Relaxed point defects in Ca3SnSe4 (P2/c)

Each is one defect in a periodic cell, named by the atoms that it adds and removes. Nearby atoms may have rearranged, and its site needn't be the most stable one. Unless it was free, the lattice is the bulk crystal's, which may come from another functional.

As in place of one Se atom (AsCa18Se23Sn6, charge +1), loosely relaxed in r2SCAN:
48
Lattice="-2.4403 8.455 6.8898 7.329 8.455 0.0066 -4.8887 8.455 -6.8964" pbc="T T T"
Sn -1.859 11.507 -5.287
Ca 1.862 13.749 -5.17
Ca 1.828 17.969 -5.168
Se -0.725 13.453 -3.711
Se -0.646 9.575 -3.493
Se -4.223 11.62 -3.492
Se 3.016 11.597 -3.447
Se 3.004 15.852 -3.439
Se -0.599 17.942 -3.428
Ca 0.617 7.401 -1.716
Ca -3.055 9.506 -1.718
Ca 4.286 9.52 -1.711
Ca 0.619 11.606 -1.712
Sn -3.096 13.734 -1.7
Sn 4.259 13.742 -1.71
Ca 0.618 15.892 -1.693
Ca -3.056 17.972 -1.728
Ca 0.614 20.083 -1.731
Se -1.815 7.415 0.004
Se 5.522 7.42 0.022
Se 1.827 9.488 -0.011
Se -1.795 11.588 -0.008
Se 5.519 11.615 0.016
Se -5.532 13.765 -0.033
Se 1.776 13.774 -0.034
Se -1.801 15.855 -0.006
Se 1.821 17.972 -0.013
Se 1.85 5.241 0.082
As -5.413 18.132 0.127
Se -1.872 20.064 0.073
Ca -0.622 5.295 1.718
Ca 3.049 7.407 1.714
Ca -0.608 9.515 1.733
Sn 3.049 11.619 1.715
Ca -0.612 13.726 1.713
Ca -4.271 15.851 1.717
Ca 3.058 15.855 1.73
Ca -0.601 17.956 1.728
Sn -4.253 11.621 1.759
Se 0.584 11.621 3.432
Se 0.601 15.865 3.444
Se 0.601 7.42 3.451
Se -3.037 9.507 3.468
Se -2.999 13.792 3.452
Se 4.327 13.767 3.475
Sn 1.839 13.763 5.132
Ca -1.822 7.428 5.181
Ca -1.827 11.647 5.169

As in place of one Se atom (AsCa18Se23Sn6, charge +3), relaxed in r2SCAN:
48
Lattice="-2.4403 8.455 6.8898 7.329 8.455 0.0066 -4.8887 8.455 -6.8964" pbc="T T T"
Sn -1.87 11.568 -5.156
Ca 1.77 17.968 -5.202
Ca 1.777 13.782 -5.12
Se 2.975 11.633 -3.452
Se 2.987 15.924 -3.453
Se -0.648 9.52 -3.426
As -4.684 12.162 -3.38
Se -0.763 13.751 -3.361
Se -0.602 17.946 -3.392
Ca 0.637 7.455 -1.789
Sn -3.175 13.79 -1.78
Ca -3.14 9.523 -1.715
Ca 4.311 9.513 -1.745
Ca 0.606 11.65 -1.687
Sn 4.226 13.734 -1.748
Ca 0.595 15.811 -1.718
Ca -3.106 18.002 -1.748
Ca 0.499 19.834 -1.35
Se 2.032 5.321 -0.187
Se -1.948 11.754 -0.17
Se -2.01 15.659 -0.168
Se -1.837 7.532 -0.059
Se 5.515 7.387 -0.002
Se 5.542 11.626 -0.047
Se 1.81 13.742 0.024
Se -5.511 17.964 0.017
Se 1.883 9.595 0.056
Se -5.451 13.736 0.075
Se 1.784 17.827 0.099
Se -1.988 20.047 0.163
Ca -0.443 5.487 1.296
Ca 3.109 7.439 1.726
Ca -0.624 9.552 1.719
Sn 3.137 11.558 1.729
Ca -0.628 13.706 1.703
Ca 3.054 15.834 1.693
Sn -4.258 11.654 1.803
Ca -4.325 15.855 1.781
Ca -0.66 17.951 1.814
Se 0.689 7.436 3.445
Se 0.563 11.611 3.415
Se 0.604 15.848 3.413
Se -3.008 9.371 3.455
Se 5.297 13.291 3.541
Se -3.005 13.759 3.454
Ca -1.824 11.567 5.11
Sn 1.807 13.776 5.085
Ca -1.751 7.372 5.209

As in place of one Se atom (AsCa18Se23Sn6, charge +2, atomic moments summing to 0.6 μB), relaxed in r2SCAN:
48
Lattice="-2.4403 8.455 6.8898 7.329 8.455 0.0066 -4.8887 8.455 -6.8964" pbc="T T T"
Ca 1.844 13.737 -5.161
Ca 1.824 17.951 -5.161
Sn -1.944 11.626 -5.101
Se -0.596 9.535 -3.495
Se 3.039 11.617 -3.464
Se 3.062 15.858 -3.473
As -4.106 11.8 -3.378
Se -0.664 13.734 -3.397
Se -0.569 17.958 -3.414
Sn -3.075 13.679 -1.784
Ca 0.633 7.408 -1.721
Ca -3.035 9.485 -1.713
Ca 4.298 9.513 -1.71
Ca 0.663 11.62 -1.703
Sn 4.299 13.745 -1.702
Ca 0.658 15.852 -1.732
Ca -3.042 17.997 -1.723
Ca 0.581 20.063 -1.708
Se -1.939 15.613 -0.198
Se -1.823 11.703 -0.092
Se -5.379 13.757 -0.115
Se -1.797 7.44 0.018
Se 5.543 7.4 0.032
Se 1.833 9.496 0.001
Se 5.558 11.599 0.03
Se 1.817 13.769 0
Se 1.81 17.951 -0.005
Se 1.847 5.277 0.056
Se -5.457 18.042 0.08
Se -1.843 20.052 0.076
Ca -0.631 5.322 1.698
Ca 3.081 7.421 1.722
Ca -0.588 9.52 1.724
Sn 3.084 11.637 1.724
Ca -0.575 13.706 1.739
Ca -4.26 15.841 1.739
Ca 3.064 15.852 1.734
Ca -0.576 17.975 1.742
Sn -4.239 11.598 1.764
Se -2.988 13.775 3.447
Se 0.604 15.861 3.427
Se 0.685 7.344 3.536
Se -3.003 9.509 3.461
Se 0.583 11.584 3.454
Se 4.328 13.764 3.489
Ca -1.821 7.415 5.174
Ca -1.818 11.656 5.178
Sn 1.834 13.751 5.155

As in place of one Se atom (AsCa48Se63Sn16, charge -1), relaxed in r2SCAN:
128
Lattice="4.8806 8.455 -13.7796 -4.8806 8.455 13.7796 9.7774 0 13.7928" pbc="T T T"
Ca 6.716 9.505 -8.608
Se 4.222 5.309 -6.891
Se 7.938 7.394 -6.862
Se 4.261 9.483 -6.891
Ca 1.83 5.278 -5.161
Ca 5.487 7.389 -5.159
Ca 1.832 9.499 -5.165
Ca 9.153 9.497 -5.161
Se 3.04 7.414 -3.46
Se 10.379 7.412 -3.447
Se 6.716 9.49 -3.425
Se 3.004 11.593 -3.441
Ca 0.607 3.169 -1.715
Sn 4.284 5.236 -1.664
Ca 7.933 7.399 -1.718
Ca 4.267 9.503 -1.724
Ca 7.932 11.625 -1.721
Se 1.774 5.324 -0.017
Se 9.127 5.318 0.008
Se 5.497 7.411 0.019
Se 12.821 7.41 0.026
Se 1.825 9.492 -0.011
Se 9.151 9.491 -0.006
Se 5.537 11.586 0.006
Se 1.785 13.765 0.002
Ca -0.606 1.059 1.734
Ca 6.697 5.256 1.714
Ca 3.047 7.377 1.733
Ca 10.377 7.394 1.735
Ca 6.714 9.496 1.732
Sn 3.046 11.606 1.726
Sn 10.386 11.612 1.727
Ca -0.611 13.728 1.727
Ca 6.712 13.731 1.727
Sn 2.855 3.155 1.857
As 0.602 3.161 3.448
Se 4.326 5.316 3.45
Se 0.589 7.423 3.416
Se 7.925 7.403 3.443
Se 7.893 11.591 3.45
Se 4.314 13.763 3.447
Se 0.602 15.847 3.434
Se 11.643 5.31 3.458
Se 4.275 9.496 3.458
Se 11.596 9.488 3.467
Se 0.569 11.58 3.451
Sn 1.731 5.128 5.038
Ca -1.82 3.169 5.155
Ca 5.475 3.174 5.164
Sn 9.149 5.294 5.175
Ca -1.827 7.393 5.162
Ca 5.459 7.397 5.191
Ca 12.826 7.401 5.179
Ca 1.841 9.476 5.19
Ca 9.158 9.506 5.173
Ca 5.494 11.627 5.173
Sn 1.829 13.745 5.174
Ca 5.49 15.854 5.174
Se 3.1 3.113 6.914
Se -0.68 5.298 6.896
Se 6.677 5.306 6.897
Se 10.385 7.408 6.911
Se -0.622 9.49 6.878
Se 6.726 9.499 6.883
Se 3.096 11.602 6.896
Se 10.422 11.589 6.895
Se 6.675 13.766 6.896
Se 3.093 7.473 6.959
Sn 0.617 3.157 8.588
Sn 7.932 3.155 8.619
Ca 4.254 5.299 8.593
Ca 0.636 7.388 8.59
Ca 7.94 7.394 8.62
Ca -3.052 9.497 8.615
Ca 4.279 9.507 8.622
Sn 0.621 11.607 8.623
Sn 7.944 11.611 8.611
Ca 4.28 13.729 8.621
Ca 11.606 13.728 8.624
Ca 7.942 15.849 8.62
Se 5.449 3.141 10.334
Se 1.872 5.309 10.343
Se 9.2 5.308 10.343
Se -1.825 7.41 10.323
Se 5.502 7.411 10.337
Se -1.879 11.585 10.337
Se 5.467 11.594 10.341
Se 1.884 13.766 10.331
Se 9.208 13.769 10.344
Se 1.833 9.494 10.351
Se 9.165 9.495 10.356
Ca 6.717 1.058 12.066
Sn -0.614 5.294 12.051
Sn 6.717 5.294 12.065
Ca 3.052 7.405 12.058
Ca 10.386 7.401 12.064
Ca -0.606 9.528 12.079
Ca 6.721 9.513 12.065
Ca 3.068 11.63 12.05
Ca 10.386 11.629 12.069
Sn 6.721 13.751 12.074
Se 0.72 11.605 13.723
Se 7.97 3.135 13.78
Se 4.229 5.311 13.783
Se 0.614 7.409 13.796
Se 7.936 7.418 13.791
Se -3.078 9.472 13.759
Se 4.278 9.491 13.775
Se 7.986 11.594 13.794
Ca 9.165 5.279 15.512
Ca -1.834 7.403 15.507
Ca 5.496 7.398 15.505
Ca 1.811 9.527 15.493
Ca 9.163 9.497 15.514
Sn 5.492 11.61 15.511
Se 6.743 5.317 17.231
Se 3.048 7.418 17.211
Se 3.013 11.59 17.234
Se -0.597 9.47 17.259
Se 6.72 9.492 17.25
Sn 4.285 5.295 18.943
Ca 4.277 9.509 18.957
Ca 7.944 11.624 18.96
Se 5.506 7.411 20.69
Se 1.833 9.492 20.664
Se 5.545 11.589 20.684
Se 4.282 9.492 24.138
Ca 5.503 7.4 25.85

As in place of one Se atom (AsCa48Se63Sn16, atomic moments summing to 0.6 μB), relaxed in r2SCAN:
128
Lattice="4.8806 8.455 -13.7796 -4.8806 8.455 13.7796 9.7774 0 13.7928" pbc="T T T"
Se 5.485 7.4 -10.346
Ca 3.049 7.397 -8.612
Ca 6.713 9.493 -8.595
Se 4.225 5.307 -6.887
Se 7.941 7.399 -6.862
Se 4.262 9.487 -6.892
Ca 1.828 5.276 -5.16
Ca 5.486 7.388 -5.16
Ca 1.83 9.503 -5.161
Ca 9.153 9.507 -5.164
Sn 5.503 11.6 -5.166
Ca 1.839 13.731 -5.17
Se 10.374 7.415 -3.451
Se 6.751 5.31 -3.436
Se 3.043 7.409 -3.447
Se 6.714 9.495 -3.431
Se 3.009 11.595 -3.444
Sn 4.279 5.265 -1.692
Ca 0.609 7.394 -1.72
Ca 7.933 7.399 -1.716
Ca 4.268 9.511 -1.718
Ca 0.61 11.63 -1.721
Se 1.846 1.088 0.035
Se 1.801 5.28 0.019
Se 9.121 5.313 0.005
Se 5.495 7.413 0.016
Se 12.829 7.412 0.02
Se 1.824 9.486 -0.007
Se 9.154 9.492 -0.008
Se 5.537 11.593 0.006
Se 1.786 13.777 -0.003
Ca 6.712 5.27 1.724
Ca 3.054 7.388 1.735
Ca 10.383 7.396 1.732
Ca 6.718 9.503 1.732
Ca 14.036 9.497 1.731
Sn 3.05 11.611 1.728
Sn 10.38 11.618 1.727
Ca -0.61 13.728 1.723
Ca 6.713 13.733 1.732
Ca 3.051 15.84 1.732
Sn 2.843 3.153 1.855
Se 4.26 1.06 3.438
As 0.611 3.164 3.432
Se 4.319 5.299 3.432
Se 0.601 7.405 3.438
Se 7.933 7.41 3.443
Se 0.571 11.584 3.448
Se 11.645 5.311 3.453
Se 4.275 9.498 3.46
Se 11.614 9.498 3.471
Se 7.897 11.595 3.455
Se 4.312 13.768 3.452
Sn 1.722 5.143 5.056
Ca 5.488 3.182 5.17
Sn 9.159 5.291 5.177
Ca 5.476 7.393 5.178
Ca 1.837 9.491 5.184
Ca 9.161 9.511 5.18
Ca 5.494 11.632 5.178
Ca 12.817 11.623 5.183
Sn 1.823 13.741 5.17
Se -0.627 5.301 6.847
Se 3.084 3.138 6.895
Se 6.68 5.307 6.9
Se 3.065 7.42 6.914
Se 10.387 7.412 6.915
Se -0.618 9.488 6.879
Se 6.718 9.493 6.883
Se 3.09 11.595 6.899
Se 10.426 11.599 6.906
Se 6.673 13.773 6.899
Sn 7.937 3.162 8.619
Ca 4.26 5.287 8.603
Ca 0.626 7.39 8.602
Ca 7.941 7.396 8.624
Ca -3.048 9.504 8.617
Ca 4.274 9.499 8.616
Sn 0.608 11.606 8.617
Sn 7.934 11.613 8.622
Ca 4.276 13.726 8.622
Ca 7.94 15.851 8.621
Se 5.452 3.141 10.335
Se 1.871 5.31 10.34
Se 9.2 5.312 10.348
Se -1.832 7.414 10.327
Se 5.494 7.408 10.333
Se -1.877 11.59 10.344
Se 5.454 11.597 10.347
Se 9.214 13.774 10.346
Se 1.833 9.492 10.352
Se 9.168 9.494 10.364
Ca 6.719 1.06 12.064
Ca 3.054 3.176 12.06
Ca 10.375 3.178 12.065
Sn -0.605 5.294 12.059
Sn 6.713 5.286 12.064
Ca -4.27 7.409 12.063
Ca 3.05 7.402 12.06
Ca -0.599 9.522 12.066
Ca 6.717 9.516 12.062
Ca 3.04 11.627 12.071
Sn 6.72 13.744 12.066
Se 7.973 3.138 13.783
Se 4.232 5.314 13.786
Se 0.612 7.414 13.799
Se 7.939 7.423 13.793
Se 4.272 9.491 13.776
Se 0.629 11.602 13.801
Se 7.986 11.591 13.792
Ca 9.143 5.292 15.502
Ca 5.495 7.395 15.513
Ca 1.827 9.517 15.502
Ca 9.165 9.501 15.518
Sn 5.496 11.613 15.512
Se 6.748 5.311 17.239
Se 3.046 7.418 17.22
Se 6.722 9.494 17.246
Se 3.017 11.592 17.235
Ca 0.606 7.405 18.95
Ca 7.939 7.404 18.95
Sn 4.279 5.295 18.954
Ca 4.28 9.512 18.958
Ca 7.945 11.626 18.959
Se 5.511 7.411 20.696
Se 1.828 9.497 20.661
Se 5.544 11.592 20.686
Se 4.29 9.491 24.143
